Relaxed structures from a DFT study of a free-standing (010) film of 7 cation layers cut from θ (C2/m) Al2O3; indexed on a 11.8 × 2.9 × 5.6 Å cell, bare

They can include metastable forms, forms that only their symmetry keeps from distorting, and reference structures, such as a clean host or a free molecule. Many lattices were held, and may come from another functional. Learned potentials proposed many of the starting structures, and made any amorphous part.

A film (28 Al and 42 O atoms), relaxed in r2SCAN+rVV10:
70
Lattice="5.6099 0 0 2.7547 11.4199 0 0 0 25.2" pbc="T T F"
O 0.789 2.328 6.989
O 6.533 5.101 7.122
Al 5.53 3.741 7.291
O 4.053 3.79 8.113
O 6.995 11.183 8.192
Al 1.269 1.356 8.275
O 4.27 11.101 8.258
Al 6.93 6.077 8.418
O 6.579 7.809 8.377
Al 6.939 9.548 8.631
Al 4.165 0.899 9.475
O 2.664 1.973 9.524
O 5.726 1.732 9.65
Al 3.147 3.883 9.572
O 2.678 5.736 9.554
O 5.686 5.837 9.725
Al 4.098 10.345 9.749
O 2.624 9.39 9.876
O 5.616 9.408 9.938
Al 5.591 7.595 10.007
Al 1.311 1.8 11.048
O 1.539 3.734 11.011
O 4.137 0.025 11.077
O 4.114 3.922 11.085
Al 5.669 4.735 11.102
Al 2.785 6.71 11.073
O 4.314 7.532 11.25
O 4.19 11.346 11.206
O 6.892 7.684 11.31
Al 7.058 9.622 11.329
Al 4.204 1.023 12.51
O 5.749 1.847 12.491
O 2.693 2 12.477
Al 2.871 3.926 12.457
O 5.655 5.655 12.635
O 2.722 5.765 12.565
Al 5.505 7.494 12.743
O 5.683 9.419 12.723
O 2.627 9.571 12.71
Al 4.172 10.396 12.69
Al 1.319 1.796 13.871
O 1.484 3.735 13.89
O 4.187 0.073 13.995
O 4.063 3.887 13.95
Al 5.592 4.71 14.127
Al 2.707 6.684 14.098
O 4.262 7.497 14.115
O 4.24 11.393 14.124
O 6.837 7.685 14.189
Al 7.065 9.619 14.152
Al 2.785 3.824 15.192
O 2.761 2.011 15.262
O 5.754 2.029 15.324
Al 4.28 1.074 15.452
O 2.69 5.582 15.475
O 5.699 5.683 15.645
Al 5.229 7.536 15.628
O 2.651 9.686 15.55
O 5.712 9.446 15.677
Al 4.212 10.52 15.725
Al 1.438 1.871 16.569
O 1.798 3.61 16.824
Al 1.446 5.342 16.782
O 4.108 0.319 16.943
Al 7.108 10.064 16.925
O 1.383 0.235 17.008
O 4.323 7.628 17.087
Al 2.846 7.678 17.908
O 1.841 6.319 18.078
O 7.588 9.091 18.211

A film (28 Al and 42 O atoms), relaxed in r2SCAN+rVV10:
70
Lattice="5.6099 0 0 2.7547 11.4199 0 0 0 25.3" pbc="T T F"
O 0.788 2.319 6.994
O 6.544 5.094 7.133
Al 5.534 3.736 7.289
O 4.048 3.793 8.096
O 6.994 11.184 8.206
Al 1.261 1.338 8.277
O 4.262 11.082 8.272
Al 6.922 6.095 8.416
O 6.58 7.825 8.389
Al 6.943 9.554 8.659
Al 4.158 0.895 9.492
O 2.657 1.963 9.518
Al 3.13 3.883 9.545
O 2.668 5.748 9.554
O 5.721 1.722 9.653
O 5.668 5.86 9.711
Al 4.096 10.336 9.769
O 2.621 9.389 9.911
Al 5.594 7.608 10.036
O 5.621 9.416 9.963
Al 1.303 1.784 11.047
O 1.528 3.732 10.983
O 4.104 3.914 11.048
O 4.134 0.021 11.097
Al 5.655 4.737 11.061
Al 2.793 6.729 11.069
O 4.176 11.333 11.227
O 4.316 7.56 11.279
O 6.896 7.696 11.335
Al 7.058 9.625 11.373
Al 2.851 3.927 12.408
Al 4.194 1.017 12.528
O 5.736 1.843 12.49
O 2.672 1.971 12.456
O 5.652 5.652 12.59
O 2.745 5.779 12.556
Al 4.16 10.393 12.719
Al 5.529 7.499 12.795
O 5.683 9.446 12.765
O 2.607 9.592 12.783
O 1.491 3.726 13.824
O 4.045 3.803 13.848
Al 1.316 1.807 13.858
Al 5.562 4.63 14.016
O 4.182 0.102 14.056
Al 2.776 6.744 14.07
O 4.338 7.53 14.187
O 6.879 7.712 14.193
Al 7.017 9.63 14.233
O 4.182 11.402 14.155
Al 2.802 3.845 15.12
O 2.732 2.059 15.261
O 5.767 2.107 15.314
Al 4.28 1.188 15.447
O 2.704 5.568 15.374
O 5.552 5.509 15.523
Al 5.34 7.448 15.8
O 5.67 9.574 15.761
O 2.57 9.665 15.753
Al 4.138 10.564 15.759
Al 1.371 5.429 16.533
Al 1.432 1.964 16.583
O 1.809 3.727 16.836
O 1.426 0.316 17.016
O 4.156 0.59 17.011
O 6.829 7.093 16.977
O 4.109 7.584 17.008
Al 6.864 10.33 17.068
Al 2.577 8.174 17.321
O 7.466 9.356 18.306

A film (28 Al and 42 O atoms), relaxed in r2SCAN+rVV10:
70
Lattice="5.6099 0 0 2.7547 11.4199 0 0 0 25.5" pbc="T T F"
O 5.834 1.716 7.013
O 2.546 9.72 7.013
Al 0.008 0.008 7.331
Al 1.179 2.055 8.43
Al 7.201 9.379 8.429
O 1.415 0.136 8.483
O 1.696 3.95 8.459
O 6.687 7.484 8.459
O 6.965 11.299 8.483
Al 1.387 5.718 8.703
Al 4.179 1.029 9.756
O 2.697 2.067 9.785
O 2.76 5.727 9.84
O 5.624 5.707 9.84
O 5.684 9.367 9.783
Al 4.203 10.405 9.755
O 5.674 1.996 9.909
O 2.708 9.439 9.908
Al 2.737 3.891 9.993
Al 5.645 7.543 9.993
O 4.158 0.071 11.27
Al 1.271 1.78 11.304
O 1.464 3.739 11.347
O 3.996 3.884 11.304
Al 5.546 4.674 11.261
Al 2.837 6.761 11.262
O 4.386 7.551 11.304
O 6.918 7.696 11.347
Al 7.112 9.654 11.304
O 4.225 11.363 11.27
Al 4.177 1.026 12.75
O 5.734 1.826 12.75
O 2.657 1.983 12.75
Al 2.818 3.929 12.75
O 5.63 5.635 12.75
O 2.753 5.801 12.75
Al 5.565 7.507 12.75
O 5.727 9.452 12.75
O 2.649 9.608 12.75
Al 4.207 10.408 12.75
O 4.158 0.071 14.23
Al 1.271 1.781 14.195
O 1.465 3.74 14.152
O 3.997 3.884 14.195
Al 5.547 4.675 14.238
Al 2.837 6.762 14.238
O 4.387 7.552 14.195
O 6.919 7.696 14.153
Al 7.112 9.654 14.196
O 4.225 11.364 14.23
Al 2.738 3.892 15.506
Al 5.646 7.544 15.507
O 5.675 1.996 15.59
O 2.709 9.44 15.591
Al 4.18 1.03 15.744
O 2.698 2.068 15.715
O 2.761 5.728 15.659
O 5.624 5.708 15.66
O 5.685 9.368 15.716
Al 4.204 10.406 15.744
Al 1.388 5.719 16.797
O 1.416 0.137 17.016
O 1.696 3.951 17.04
O 6.688 7.486 17.041
O 6.966 11.3 17.016
Al 1.181 2.056 17.069
Al 7.203 9.38 17.071
Al 0.009 0.009 18.169
O 5.835 1.718 18.486
O 2.547 9.721 18.487
